Relaxed structures: amorphous SiO2/HfO2 with an oxide layer of 75% Ga and 25% B

Each slab has the added oxide between SiO2 below and HfO2 above. Learned potentials melted, quenched and relaxed it. DFT then relaxed only its middle, for up to 12 steps.

A slab (B2Ga6Hf24O108Si24), relaxed in r2SCAN:
164
Lattice="10.5 0 0 0 10.5 0 0 0 28" pbc="T T F"
O 4.016 4.548 5.147
O 9.2 5.596 5.219
O 5.059 8.904 5.227
O 1.372 5.433 5.266
O 3.246 7.139 5.326
O 6.581 5.103 5.353
O 7.426 7.683 5.392
O 5.934 2.507 5.51
O 7.062 10.428 5.465
O 8.515 2.015 5.614
O 2.529 9.743 5.605
Si 2.9 5.617 5.734
O 0.161 3.307 5.786
Si 5.436 4.038 5.818
Si 7.759 6.128 5.801
O 0.315 0.647 5.916
Si 0.003 4.905 5.94
Si 3.629 8.592 5.898
Si 6.535 8.962 5.894
Si 7.073 1.446 6.044
Si 9.963 1.967 6.316
Si 1.467 10.311 6.689
O 5.168 4.098 7.433
O 2.956 5.472 7.359
O 7.894 6.068 7.412
O 0.84 8.974 7.408
O 10.377 5.223 7.539
O 3.792 8.636 7.534
O 6.391 8.9 7.532
O 7.075 1.338 7.663
O 2.117 0.875 7.763
O 9.82 1.981 7.936
O 5.305 6.587 7.893
O 4.625 1.343 8.242
Si 4.356 5.309 8.158
Si 5.158 8.145 8.275
Si 9.157 5.873 8.392
O 9.582 7.384 8.819
Si 10.426 8.759 8.78
Si 6.073 1.833 8.853
O 9.413 10.06 8.941
Si 3.227 0.922 8.982
Si 9.671 1.152 9.308
O 6.638 3.322 9.291
O 8.847 4.804 9.529
O 3.965 5.012 9.71
O 3.137 9.991 9.73
O 5.301 8.362 9.824
O 0.941 8.591 10.037
O 8.682 2.113 10.194
Si 7.984 3.602 10.172
O 0.475 1.001 10.257
O 3.303 1.895 10.33
O 5.879 1.224 10.388
Si 2.238 9.167 10.791
Si 4.837 7.797 11.25
Si 4.665 1.904 11.26
Si 4.323 4.956 11.318
O 5.329 6.264 11.445
O 3.218 7.999 11.371
O 4.911 3.458 11.616
O 7.717 4.189 11.642
Si 0.563 0.752 11.869
O 1.726 10.096 12.034
O 5.589 8.761 12.271
O 0.996 2.167 12.429
O 9.671 0.188 12.501
O 3.261 5.265 12.491
O 4.628 0.918 12.62
B 7.571 5.123 12.631
O 8.258 6.355 12.671
Si 5.544 10.091 13.153
O 7.068 0.077 13.252
O 8.685 8.542 13.647
Si 8.604 10.175 13.615
Ga 1.717 3.047 13.743
O 6.764 4.764 13.667
B 8.523 7.187 13.748
O 3.475 3.13 14.212
O 1.221 4.779 14.279
Hf 3.226 5.551 14.502
O 4.701 9.687 14.471
Ga 3.946 1.448 14.763
O 8.885 0.426 15.024
O 8.651 6.605 15.009
O 2.302 7.381 15.024
O 8.948 3.505 15.199
Ga 7.708 4.842 15.157
O 4.907 6.33 15.2
O 1.042 2.355 15.341
Ga 3.231 8.997 15.316
O 5.569 1.553 15.483
Ga 0.142 4.123 15.607
O 2.735 0.313 15.722
Hf 8.824 1.723 16.5
O 2.86 5.172 16.596
O 7.274 5.549 16.796
O 0.02 5.652 16.811
Ga 5.609 6.654 16.817
O 3.528 8.204 17.041
O 7.198 3.047 17.093
O 6.931 8.033 17.098
O 0.111 8.181 17.073
Hf 1.648 1.739 17.203
Hf 1.787 6.863 17.185
Hf 8.834 7.056 17.157
O 3.585 2.568 17.259
O 10.424 3.089 17.266
Hf 5.609 1.81 17.377
O 10.263 0.619 17.486
O 7.455 0.585 17.595
O 5.16 5.522 18.233
O 5.085 0.124 18.336
Hf 3.469 4.288 18.43
O 2.017 0.153 18.46
Hf 7.116 4.388 18.598
Hf 6.867 9.428 18.568
Hf 0.208 9.53 18.578
Hf 10.482 4.464 18.702
O 8.811 5.795 18.748
Hf 3.577 9.372 18.678
O 1.796 5.584 18.794
O 8.795 8.602 18.909
O 1.734 3.018 19.017
O 5.381 3.129 19.066
O 1.792 8.196 19.052
O 8.764 3.228 19.177
O 5.274 8.266 19.181
O 0.036 4.247 20.73
O 3.536 4.247 20.732
O 7.038 4.248 20.731
O 0.035 9.498 20.746
O 3.535 9.499 20.744
O 7.038 9.498 20.741
O 0.035 1.719 20.932
O 3.537 1.718 20.931
O 7.034 1.719 20.932
O 0.036 6.971 20.936
O 3.536 6.972 20.936
O 7.035 6.971 20.935
Hf 1.786 2.833 21.213
Hf 5.285 2.832 21.215
Hf 8.784 2.833 21.213
Hf 1.786 8.086 21.228
Hf 5.287 8.084 21.226
Hf 8.786 8.085 21.227
Hf 3.536 0.249 22.326
Hf 7.035 0.247 22.325
Hf 0.034 0.251 22.327
Hf 0.035 5.493 22.318
Hf 3.535 5.494 22.318
Hf 7.035 5.494 22.318
O 1.786 1.395 22.742
O 5.284 1.392 22.746
O 8.783 1.394 22.744
O 1.785 4.198 22.688
O 5.287 4.198 22.688
O 8.788 4.199 22.688
O 1.786 6.639 22.747
O 5.284 6.638 22.748
O 8.783 6.639 22.746
O 1.787 9.453 22.703
O 5.29 9.45 22.7
O 8.784 9.452 22.702

A slab (B2Ga6Hf24O108Si24), relaxed in r2SCAN:
164
Lattice="10.5 0 0 0 10.5 0 0 0 29" pbc="T T F"
O 6.726 3.791 5.318
O 4.233 2.712 5.388
O 1.91 1.123 5.777
O 9.252 4.657 5.814
Si 5.255 3.833 6.003
O 4.84 5.424 5.981
O 0.233 6.815 6.131
O 0.331 9.541 6.153
Si 3.357 1.663 6.304
Si 7.985 3.82 6.346
O 4.16 0.255 6.532
O 8.543 8.26 6.606
O 8.288 2.269 6.664
Si 10.364 5.351 6.769
Si 10.164 8.204 6.766
Si 1.011 0.326 6.879
O 1.026 4.237 6.912
O 6.202 9.382 7.005
O 4.175 7.852 7.138
Si 4.406 6.244 7.347
Si 4.647 9.438 7.385
O 10.489 1.35 7.584
O 2.946 2.609 7.585
O 5.408 3.419 7.599
O 7.623 4.59 7.736
O 3.037 5.492 7.738
Si 7.622 9.087 7.659
Si 8.918 1.454 7.902
Si 2.288 4.052 7.913
O 8.337 10.475 7.996
O 1.908 10.267 8.103
O 9.9 5.67 8.301
O 10.433 8.205 8.38
Si 6.268 4.406 8.589
O 5.475 5.844 8.556
O 4.267 9.809 8.926
O 7.386 8.302 9.044
O 8.599 2.178 9.3
Si 10.288 6.881 9.307
Si 2.799 10.179 9.415
O 2.035 3.995 9.519
O 6.322 1.057 9.852
O 1.234 6.49 9.873
O 6.094 3.748 10.068
O 2.758 1.093 10.184
Si 7.869 1.164 10.437
O 2.505 8.945 10.392
Si 1.55 5.084 10.615
O 9.49 7.577 10.628
Ga 6.642 8.824 10.553
Si 5.933 2.332 10.884
O 8.355 10.105 10.891
O 0.134 4.523 11.176
O 0.393 9.801 11.357
Si 9.538 8.973 11.509
Si 3.101 1.402 11.74
O 4.574 2.126 11.722
O 7.384 2.103 11.69
O 2.641 5.51 11.741
O 5.402 9.538 11.667
Si 1.882 9.315 11.835
O 6.787 7.576 12.034
O 1.979 2.368 12.391
O 8.381 4.949 12.503
O 2.848 10.461 12.496
Si 9.927 4.591 12.634
O 1.773 7.974 12.693
O 4.255 7.336 12.764
Si 5.501 8.367 12.8
Si 2.791 6.7 12.852
O 9.207 8.688 13.039
O 10.185 3.154 13.34
Ga 7.413 6.221 13.262
O 0.237 5.768 13.431
Si 0.837 2.028 13.525
O 0.275 0.534 13.679
O 2.434 6.067 14.302
O 5.905 8.857 14.271
O 5.987 5.97 14.385
B 9.072 8.289 14.371
B 1.132 5.643 14.476
O 8.229 7.242 14.631
O 1.534 2.155 14.999
O 9.692 8.889 15.422
O 0.735 5.08 15.617
Hf 0.282 0.182 15.712
O 4.658 0.964 15.879
Hf 6.247 7.158 15.893
Ga 5.349 9.836 15.913
O 9.516 1.534 16.116
Ga 1.109 3.432 16.173
O 4.458 8.213 16.213
O 6.841 9.171 16.937
O 1.824 0.275 17.063
O 7.772 6.578 17.348
O 2.551 3.27 17.355
O 5.346 6.094 17.406
Hf 3.763 1.453 17.639
O 10.474 3.468 17.601
O 5.019 3.157 17.682
O 7.953 3.222 17.695
O 2.749 6.597 17.717
O 10.255 6.689 17.683
O 9.921 10.092 17.686
Hf 8.977 8.315 17.823
Ga 8.991 1.614 17.869
Ga 3.707 8.244 17.946
Hf 3.791 4.865 18.021
Hf 9.01 4.939 18.029
O 4.454 10.046 18.026
O 7.443 1.046 18.766
O 2.181 8.613 18.996
Hf 6.2 9.985 19.048
Hf 1.034 10.272 18.992
Hf 6.434 3.011 19.065
Hf 6.414 6.565 19.126
Hf 1.194 6.725 19.097
Hf 1.213 3.137 19.199
O 2.301 1.422 19.281
O 7.558 8.363 19.283
O 10.186 1.53 19.441
O 2.287 4.851 19.419
O 7.554 4.919 19.422
O 5.078 1.402 19.538
O 4.967 8.1 19.466
O 10.241 8.382 19.55
O 5.011 4.902 19.617
O 10.242 4.917 19.613
O 0.895 3.13 21.213
O 6.145 3.133 21.212
O 0.892 6.62 21.214
O 6.144 6.623 21.214
O 0.891 10.121 21.21
O 6.14 10.126 21.209
O 3.617 3.123 21.413
O 8.866 3.124 21.407
O 3.615 6.621 21.414
O 8.865 6.623 21.41
O 3.612 10.119 21.407
O 8.864 10.124 21.401
Hf 4.726 1.371 21.694
Hf 9.978 1.374 21.693
Hf 4.732 4.873 21.701
Hf 9.981 4.874 21.697
Hf 4.727 8.371 21.697
Hf 9.978 8.373 21.693
Hf 2.143 3.12 22.8
Hf 7.393 3.122 22.797
Hf 2.141 6.618 22.802
Hf 7.393 6.623 22.799
Hf 2.14 10.117 22.797
Hf 7.392 10.123 22.793
O 0.844 1.375 23.167
O 3.285 1.365 23.22
O 6.096 1.377 23.166
O 8.537 1.371 23.218
O 0.848 4.873 23.175
O 3.29 4.869 23.226
O 6.099 4.876 23.176
O 8.54 4.872 23.22
O 0.844 8.37 23.169
O 3.286 8.37 23.224
O 6.096 8.377 23.168
O 8.537 8.376 23.219

A slab (B2Ga6Hf24O108Si24), relaxed in r2SCAN:
164
Lattice="10.5 0 0 0 10.5 0 0 0 29" pbc="T T F"
O 2.177 1.953 5.11
O 4.917 3.121 5.372
O 10.025 1.533 5.529
O 7.594 2.522 5.625
O 1.139 9.95 5.63
O 7.888 10.375 5.758
Si 1.027 1.058 5.889
Si 3.613 2.255 5.883
O 4.228 0.771 6.057
Si 8.544 1.323 6.173
Si 6.32 3.353 6.209
O 6.665 4.953 6.217
O 7.317 7.693 6.155
O 0.892 7.412 6.369
O 9.104 5.886 6.49
O 3.289 8.769 6.508
O 0.946 4.78 6.711
Si 1.653 8.799 6.678
Si 7.544 6.204 6.797
Si 7.343 9.203 6.758
Si 0.102 6.146 7.019
Si 4.272 9.977 7.027
O 5.803 9.532 7.149
O 3.107 3.1 7.183
O 1.308 1.248 7.494
O 6.145 2.661 7.688
Si 2.081 4.221 7.719
O 8.712 1.345 7.818
O 8.376 9.32 8.038
O 3.034 5.487 8.074
O 1.35 9.315 8.219
O 3.615 0.023 8.412
O 7.179 6.339 8.376
Si 2.012 0.276 8.606
O 10.498 6.438 8.599
Si 8.544 0.18 8.942
O 1.438 3.64 9.086
Si 5.824 3.141 9.247
O 5.031 4.533 9.204
Si 3.893 5.644 9.44
O 7.134 0.531 9.688
O 4.368 7.164 9.682
O 4.938 1.931 9.861
Si 7.376 6.743 9.948
O 1.78 0.791 10.078
O 9.652 10.403 10.07
Si 10.424 6.403 10.187
O 6.726 8.182 10.223
O 4.824 9.803 10.272
Si 5.709 0.631 10.447
O 7.002 3.386 10.392
O 8.895 6.733 10.498
Si 1.707 4.107 10.604
Si 5.149 8.262 10.624
O 2.93 5.155 10.669
O 0.983 7.378 10.891
O 0.277 4.916 10.956
O 6.536 5.816 10.963
Si 1.761 1.284 11.616
O 1.939 2.907 11.621
Si 6.922 4.422 11.699
Si 9.723 10.353 11.713
O 5.812 0.829 12.061
O 0.241 1.036 12.143
O 8.226 0.052 12.217
O 4.751 8.175 12.169
O 2.89 0.535 12.449
O 10.246 8.993 12.367
O 8.28 4.631 12.531
Si 0.767 7.758 12.484
O 5.798 4.106 12.84
Ga 3.663 9.458 12.832
Ga 10.02 4.849 12.928
Si 7.058 0.708 13.085
O 2.192 8.199 13.143
O 0.14 6.505 13.27
O 7.492 2.229 13.527
O 10.465 3.446 13.924
O 6.558 10.406 14.393
Ga 9.265 2.273 14.471
O 9.236 0.525 14.688
Hf 6.33 3.535 14.658
O 3.966 9.472 14.686
Ga 2.669 8.112 15
O 8.314 8.146 15.137
O 4.889 2.298 15.416
Ga 4.95 0.28 15.606
O 6.859 5.296 15.604
O 3.188 6.531 15.616
O 1.119 8.803 15.576
Ga 8.365 6.491 15.758
O 7.994 2.833 15.86
Hf 8.17 9.908 15.86
O 9.804 5.462 16.11
B 0.825 9.398 16.712
O 6.383 0.172 16.821
O 3.37 0.642 16.806
O 10.198 10.165 16.866
B 8.624 3.19 17.041
Hf 3.685 2.596 17.168
O 9.936 2.866 17.228
O 2.122 3.932 17.348
O 4.8 4.291 17.256
Hf 3.215 5.749 17.374
O 7.911 6.813 17.595
Hf 0.066 4.771 17.707
Hf 6.477 5.362 17.739
O 1.322 6.465 17.721
O 4.926 6.854 17.808
O 8.032 4.04 17.94
O 1.558 9.218 17.908
O 8.22 9.421 18.113
O 4.767 9.601 18.648
Hf 9.931 0.154 18.843
O 4.457 1.837 18.843
Hf 6.606 10.425 18.825
Hf 2.977 10.493 18.804
O 1.245 1.233 19.023
O 8.27 1.309 19.054
Hf 1.283 7.514 19.426
Hf 8.309 7.579 19.393
O 10.021 5.908 19.496
O 3.071 6.052 19.565
Hf 4.742 7.75 19.58
O 6.58 5.937 19.663
O 10.075 8.68 19.652
O 2.888 8.642 19.902
O 6.639 8.579 19.885
O 2.979 3.334 20.527
O 6.514 3.301 20.515
O 10.036 3.315 20.454
O 6.38 0.782 20.74
O 3.078 0.776 20.763
O 10.007 0.807 20.826
Hf 1.27 2.275 20.935
Hf 4.744 2.338 20.948
Hf 8.265 2.322 20.939
O 1.253 6.742 21.364
O 4.754 6.741 21.359
O 8.267 6.738 21.363
Hf 3.024 5.207 21.561
Hf 6.529 5.205 21.561
Hf 10.024 5.204 21.563
O 1.258 9.312 22.041
O 4.763 9.314 22.029
O 8.257 9.308 22.044
O 1.273 4.219 22.06
O 4.774 4.221 22.058
O 8.273 4.215 22.068
Hf 3.005 10.413 22.578
Hf 6.506 10.412 22.59
Hf 10.003 10.411 22.588
O 1.263 1.249 22.743
O 4.762 1.248 22.745
O 8.264 1.245 22.761
Hf 1.26 7.644 23.17
Hf 4.761 7.649 23.165
Hf 8.264 7.641 23.171
O 3.014 6.394 23.302
O 6.514 6.396 23.299
O 10.014 6.39 23.308
O 3.016 8.835 23.881
O 6.503 8.834 23.89
O 10.009 8.831 23.89

A slab (B2Ga6Hf24O108Si24), relaxed in r2SCAN:
164
Lattice="10.5 0 0 0 10.5 0 0 0 28" pbc="T T F"
O 7.251 0.693 5.03
O 4.544 0.043 5.114
O 0.292 7.362 5.061
O 9.718 9.804 5.146
O 1.915 9.595 5.186
O 3.735 7.748 5.255
O 5.562 2.706 5.504
O 0.119 4.393 5.479
Si 0.486 8.895 5.631
Si 3.477 9.357 5.636
Si 5.759 1.071 5.667
Si 8.717 0.44 5.762
O 9.642 1.796 5.761
O 4.323 5.068 5.761
Si 0.344 5.976 5.958
Si 3.5 6.407 6.217
Si 5.507 4.121 6.376
O 1.92 6.02 6.435
Si 10.071 3.192 6.473
O 6.832 5.11 6.508
O 9.479 6.137 6.887
O 8.721 3.647 7.238
O 8.28 10.356 7.234
O 5.866 0.78 7.264
O 0.529 8.757 7.265
O 3.595 9.379 7.265
Si 8.234 5.179 7.375
O 4.152 6.838 7.644
O 0.654 3.058 7.689
O 6.113 8.684 7.65
O 5.189 3.599 7.884
Si 6.819 10.139 7.917
Si 4.563 8.34 8.069
O 0.574 0.648 8.261
Si 0.458 9.596 8.637
Si 0.284 2.082 8.927
O 7.886 5.491 8.938
O 9.239 1.959 9.406
Si 5.287 3.787 9.46
O 6.97 10.352 9.476
O 9.743 9.109 9.587
O 1.718 9.274 9.633
O 4.498 8.555 9.659
O 6.66 3.052 9.906
O 3.967 3.108 10.049
O 5.137 5.309 10.014
O 1.27 2.557 10.115
Si 8.109 2.545 10.424
O 3.178 0.778 10.484
Si 8.395 5.471 10.501
O 9.414 6.714 10.598
Si 2.781 2.319 10.71
O 8.899 3.939 10.848
Si 9.502 8.299 10.992
Si 2.213 10.051 10.959
Si 7.173 10.264 11.063
Si 4.636 8.681 11.268
O 7.724 1.278 11.417
Si 4.536 5.678 11.488
O 8.15 9.053 11.514
O 2.957 5.442 11.7
O 7.352 5.756 11.701
O 5.729 9.82 11.688
O 1.061 0.301 11.821
O 3.175 9.099 11.847
O 4.952 7.21 11.851
O 0.089 8.35 12.183
O 2.555 2.751 12.276
O 5.236 4.656 12.571
Si 6.777 4.999 13.019
Hf 0.849 1.797 13.076
Ga 2.376 4.581 13.165
O 7.596 3.645 13.32
O 9.457 1.719 13.494
Ga 0.203 7.483 13.747
O 0.826 3.834 13.819
O 1.906 6.592 13.981
O 9.603 6.168 14.222
Si 8.265 2.506 14.25
O 6.645 5.924 14.299
O 1.911 1.01 14.554
B 2.912 7.238 14.632
O 7.151 1.492 14.777
O 3.254 4.049 14.874
O 5.924 8.774 14.873
O 3.045 8.535 14.962
Ga 10.345 4.813 15.123
O 3.965 6.368 15.066
O 0.347 8.639 15.309
B 4.039 5.012 15.441
Ga 1.81 9.805 15.402
O 9.107 3.337 15.454
Hf 6.192 -0.001 15.691
Hf 5.995 7.031 15.735
Hf 2.713 2.289 16.156
O 4.606 1.46 16.261
O 4.928 4.765 16.426
O 0.997 3.273 16.711
O 0.525 5.755 16.732
O 7.676 6.873 16.654
O 7.744 9.955 16.67
O 1.849 0.453 16.923
Ga 0.331 7.606 16.909
Ga 9.73 2.76 17.145
O 5.087 9.881 17.446
O 8.459 4.517 17.727
O 4.951 6.974 17.802
O 1.773 8.315 17.834
O 8.408 1.696 17.881
O 3.361 2.917 17.996
O 9.521 8.257 18.071
Hf 4.798 1.377 18.313
Hf 8.314 6.557 18.416
Hf 4.812 4.861 18.465
Hf 8.325 10.013 18.506
O 5.935 3.051 18.626
Hf 1.073 4.597 18.564
Hf 1.472 9.995 18.689
Hf 5.214 8.597 18.889
O 10.258 3.156 18.972
O 7.092 8.271 18.994
Hf 7.926 3.288 19.055
O 2.991 5.398 19.143
O 10.171 0.197 19.185
O 3.255 0.315 19.252
O 6.514 0.429 19.261
O 6.641 5.519 19.272
O 10.19 5.869 19.257
O 4.868 4.344 20.849
O 1.369 9.596 20.849
O 8.365 9.596 20.847
O 1.368 4.346 20.851
O 8.365 4.346 20.852
O 4.866 9.593 20.85
O 1.368 1.623 21.044
O 4.867 1.62 21.045
O 8.366 1.622 21.044
O 1.366 6.871 21.043
O 4.867 6.868 21.044
O 8.366 6.87 21.044
Hf 3.116 0.505 21.335
Hf 6.616 0.505 21.335
Hf 10.117 0.508 21.331
Hf 3.115 5.755 21.333
Hf 6.616 5.755 21.335
Hf 10.116 5.756 21.335
Hf 1.368 3.091 22.435
Hf 4.868 3.09 22.433
Hf 8.367 3.091 22.435
Hf 1.368 8.341 22.431
Hf 4.867 8.339 22.433
Hf 8.367 8.341 22.431
O 3.118 4.382 22.806
O 6.614 4.382 22.807
O 10.117 4.384 22.808
O 3.116 9.632 22.807
O 6.617 9.632 22.806
O 10.116 9.634 22.801
O 3.117 1.941 22.862
O 6.617 1.941 22.861
O 10.117 1.943 22.859
O 3.116 7.191 22.858
O 6.617 7.191 22.86
O 10.117 7.194 22.859

A slab (B2Ga6Hf24O108Si24), relaxed in r2SCAN:
164
Lattice="10.5 0 0 0 10.5 0 0 0 29" pbc="T T F"
O 6.674 5.241 5.473
O 9.338 4.465 5.613
O 5.724 2.921 5.717
O 8.583 6.984 5.702
O 5.652 0.36 5.846
O 3.814 4.537 5.928
O 0.122 8.522 5.944
O 7.84 9.416 5.941
O 0.932 2.723 5.989
Si 8.158 5.497 6.102
O 5.369 8.294 6.093
O 1.144 0.239 6.187
Si 5.435 4.437 6.172
O 3.397 1.702 6.28
O 3.029 6.829 6.309
Si 9.041 8.372 6.359
Si 5.002 1.686 6.463
Si 6.322 9.556 6.507
Si 0.051 3.935 6.567
Si 1.845 1.586 6.69
O 1.177 5.092 6.789
O 2.973 9.179 6.834
Si 1.333 9.261 6.791
Si 2.759 5.348 6.891
Si 4.019 7.942 6.925
O 5.596 4.886 7.734
O 8.157 5.403 7.73
O 5.412 1.902 8.008
O 9.838 3.473 7.962
O 8.956 8.503 7.98
O 6.14 9.698 8.125
O 1.737 1.59 8.309
O 0.969 8.95 8.348
O 4.577 7.365 8.361
O 3.217 5.222 8.473
Si 8.679 4.283 8.78
Si 4.744 5.787 8.787
O 9.903 0.354 9.043
Si 9.995 9.21 8.993
O 7.448 3.324 9.238
Si 6.219 2.323 9.318
Si 0.808 1.106 9.547
Si 6.03 9.963 9.719
O 6.627 0.942 10.021
O 9.137 5.102 10.055
O 5.142 3.064 10.216
O 4.458 9.912 10.174
O 5.161 5.734 10.341
O 1.879 0.238 10.461
O 0.326 2.326 10.484
O 9.6 8.778 10.516
O 6.979 9.023 10.632
O 2.667 3.39 10.741
Si 3.321 0.003 11.172
Si 4.065 2.919 11.365
Si 1.241 3.253 11.456
Si 8.365 9.319 11.47
O 0.58 4.697 11.638
Si 9.457 4.792 11.602
O 8.55 0.372 11.845
O 3.92 1.379 11.852
Si 5.029 5.561 11.955
O 8.768 3.409 12.109
O 4.538 4.048 12.437
O 3.804 6.577 12.44
O 3.093 9.477 12.407
O 9.07 5.988 12.554
Ga 8.339 1.818 12.831
O 6.307 5.911 12.804
O 8.284 8.54 12.884
O 1.402 2.654 12.951
B 3.489 6.646 13.733
Ga 7.824 5.638 13.769
O 6.917 2.415 14.01
Si 2.693 9.352 13.952
Ga 0.243 3.053 14.259
O 2.787 7.717 14.344
O 1.25 9.961 14.307
O 9.415 1.624 14.384
Si 8.012 8.522 14.463
B 5.93 1.662 14.662
O 4.649 2.218 14.702
O 3.823 5.728 14.704
O 9.431 4.171 14.813
O 6.423 8.682 14.782
O 8.285 6.995 15.006
O 3.768 10.075 14.955
O 7.003 4.899 15.335
O 8.976 9.502 15.305
O 6.315 0.647 15.427
Hf 10.451 0.276 15.627
O 1.13 2.09 15.577
Hf 5.076 4.101 15.664
Hf 2.99 1.393 15.856
Hf 8.163 2.998 15.886
Ga 3.164 6.696 16.229
Hf 5.567 9.514 16.317
O 3.43 3.254 16.628
O 6.288 3.075 16.816
O 1.612 0.037 16.943
Hf 7.9 6.245 16.907
O 8.998 1.368 17.016
O 4.617 5.58 17.128
O 1.914 5.776 17.112
O 3.916 8.192 17.129
O 4.119 0.519 17.29
O 9.38 7.366 17.33
O 8.752 4.348 17.391
O 6.506 7.712 17.359
Ga 2.671 9.443 18.033
O 6.527 10.366 18.097
Hf 2.89 4.44 18.195
O 1.248 3.558 18.646
Hf 5.175 6.945 18.678
O 1.451 8.3 18.673
Hf 8.248 0.819 18.766
O 6.533 5.482 18.887
Hf 5.035 0.886 19.03
Hf 9.971 4.14 19.007
Hf 10.152 7.891 19.036
O 4.193 2.805 19.311
O 6.697 2.122 19.373
Ga 5.949 3.801 19.407
O 9.07 9.574 19.439
O 3.709 5.857 19.521
O 3.924 9.643 19.469
O 9.19 2.437 19.568
O 9.441 6.003 19.576
O 5.189 0.714 21.164
O 10.441 0.722 21.168
O 5.183 4.217 21.159
O 10.435 4.231 21.165
O 5.191 7.712 21.167
O 10.443 7.736 21.176
O 2.66 0.72 21.36
O 7.91 0.721 21.364
O 2.654 4.22 21.352
O 7.907 4.226 21.358
O 2.661 7.723 21.363
O 7.913 7.725 21.371
Hf 3.77 2.471 21.641
Hf 9.02 2.475 21.645
Hf 3.774 5.969 21.642
Hf 3.776 9.471 21.647
Hf 9.025 5.975 21.655
Hf 9.029 9.475 21.659
Hf 1.186 4.224 22.748
Hf 6.432 4.219 22.747
Hf 1.187 0.724 22.753
Hf 6.436 0.718 22.752
Hf 1.192 7.725 22.758
Hf 6.437 7.718 22.755
O 5.135 2.47 23.117
O 10.386 2.483 23.119
O 5.139 5.963 23.12
O 10.394 5.979 23.128
O 5.14 9.467 23.125
O 10.392 9.483 23.139
O 2.33 2.474 23.17
O 7.577 2.472 23.17
O 2.336 5.97 23.169
O 7.582 5.968 23.179
O 2.335 9.475 23.176
O 7.582 9.472 23.181

A slab (B2Ga6Hf24O108Si24), relaxed in r2SCAN:
164
Lattice="10.5 0 0 0 10.5 0 0 0 28" pbc="T T F"
O 9.456 5.36 5.032
O 4.896 7.964 5.028
O 6.75 5.894 5.054
O 4.37 0.25 5.329
O 0.571 7.324 5.329
O 1.628 4.806 5.415
O 2.514 9.02 5.43
O 4.18 5.397 5.486
Si 5.356 6.507 5.647
O 6.089 2.103 5.795
O 3.513 2.834 5.774
Si 0.357 5.767 5.768
Si 4.083 9.208 5.753
O 0.042 10.028 5.783
Si 8.049 5.33 5.859
Si 1.043 8.726 5.989
Si 4.574 1.642 6.147
Si 3.06 4.377 6.087
O 7.927 3.803 6.367
O 8.487 1.21 6.564
Si 7.349 2.369 6.776
Si 9.803 0.37 6.987
O 8.207 6.273 7.18
O 5.62 6.753 7.23
O 4.476 9.098 7.333
O 0.142 5.611 7.389
O 1.114 8.47 7.581
O 0.369 1.413 7.691
O 2.906 4.525 7.711
O 4.504 1.344 7.751
O 9.441 9.755 8.115
Si 4.758 7.742 8.167
O 6.78 2.412 8.312
Si 9.351 6.058 8.294
O 3.315 7.041 8.334
Si 0.017 8.71 8.739
Si 3.128 5.56 8.924
Si 5.579 1.515 8.956
O 9.645 7.396 9.12
Si 0.473 1.947 9.225
O 0.966 3.5 9.229
O 9.067 4.875 9.336
O 6.199 0.175 9.634
O 4.574 5.209 9.744
O 5.295 7.816 9.672
O 9.567 2.371 10.036
O 1.993 5.767 10.037
O 4.774 2.259 10.109
Si 10.11 3.925 10.095
O 1.331 1.024 10.21
O 0.673 9.1 10.164
Si 5.46 6.412 10.495
O 7.036 6.167 10.566
Si 6.335 10.216 11.197
Si 0.916 10.318 11.235
O 0.132 4.681 11.445
O 7.143 8.828 11.371
Si 1.696 5.163 11.524
Hf 4.584 3.426 11.59
O 2.704 3.964 11.803
Ga 7.859 7.198 11.772
O 4.81 10.046 11.751
O 4.707 6.439 11.942
O 6.379 4.116 12.038
O 10.155 0.097 12.165
O 7.226 0.666 12.159
O 2.223 10.116 12.184
O 2.082 6.326 12.61
Si 3.653 9.784 12.801
Ga 8.548 10.042 12.777
O 9.017 8.099 12.88
O 4.528 2.307 13.142
Si 3.587 6.713 13.104
Si 7.258 4.439 13.316
O 8.638 3.619 13.374
O 7.594 6.069 13.384
O 3.636 8.288 13.397
O 4.044 0.059 14.245
O 10.413 4.944 14.216
B 9.669 3.783 14.27
O 4.061 5.938 14.434
O 6.344 4.004 14.646
Hf 8.351 7.622 14.741
O 8.059 9.658 14.722
Hf 5.152 2.055 14.929
O 6.856 1.217 15.139
O 9.893 2.863 15.231
O 10.086 7.587 15.671
Si 3.732 9.975 15.743
B 7.571 0.184 15.77
Ga 0.159 5.745 15.767
O 6.741 6.903 15.788
Hf 5.247 5.207 15.854
O 2.295 9.339 15.966
O 4.1 3.439 16.119
O 4.603 8.772 16.454
O 8.712 0.671 16.647
O 4.223 0.837 16.555
O 9.041 5.605 16.749
O 1.571 6.267 16.839
O 6.737 10.027 16.809
O 1.458 1.3 17.046
Hf 10.081 2.203 17.053
O 1.099 3.687 17.444
O 4.57 6.511 17.35
Hf 2.836 7.872 17.366
Ga 2.825 2.743 17.455
Hf 6.296 7.962 17.498
O 6.273 4.469 17.648
Ga 9.957 7.625 17.598
O 8.366 8.438 17.867
O 0.87 8.676 18.056
O 9.016 3.315 18.32
Hf 8.164 5.025 18.414
Hf 4.9 0.211 18.54
Hf 8.031 10.432 18.487
Hf 1.464 0.001 18.568
O 3.326 4.195 18.628
Hf 1.504 5.228 18.639
O 3.254 9.408 18.642
Ga 4.905 5.214 18.771
O 10.02 0.818 18.893
O 6.548 1.326 19.003
O 3.143 1.449 18.989
O 10.084 6.303 18.981
O 6.573 6.528 19.036
O 6.202 9.257 19.036
O 2.815 6.712 19.103
O 1.28 0.117 20.68
O 4.789 0.117 20.681
O 8.28 0.115 20.684
O 1.28 5.367 20.68
O 4.787 5.368 20.682
O 8.28 5.364 20.684
O 1.279 2.64 20.873
O 4.782 2.642 20.875
O 8.279 2.64 20.881
O 1.281 7.891 20.872
O 4.784 7.892 20.876
O 8.282 7.89 20.878
Hf 3.031 1.528 21.164
Hf 6.53 1.524 21.169
Hf 10.029 1.525 21.167
Hf 3.032 6.778 21.164
Hf 6.532 6.775 21.168
Hf 10.03 6.776 21.166
Hf 1.281 4.112 22.262
Hf 4.782 4.111 22.265
Hf 8.28 4.111 22.267
Hf 1.283 9.361 22.263
Hf 4.785 9.361 22.265
Hf 8.283 9.36 22.267
O 3.032 0.154 22.633
O 6.532 0.151 22.643
O 10.031 0.153 22.639
O 3.03 5.404 22.634
O 6.53 5.402 22.641
O 10.029 5.403 22.638
O 3.029 2.964 22.688
O 6.528 2.961 22.695
O 10.031 2.963 22.692
O 3.032 8.214 22.689
O 6.533 8.21 22.694
O 10.034 8.213 22.69
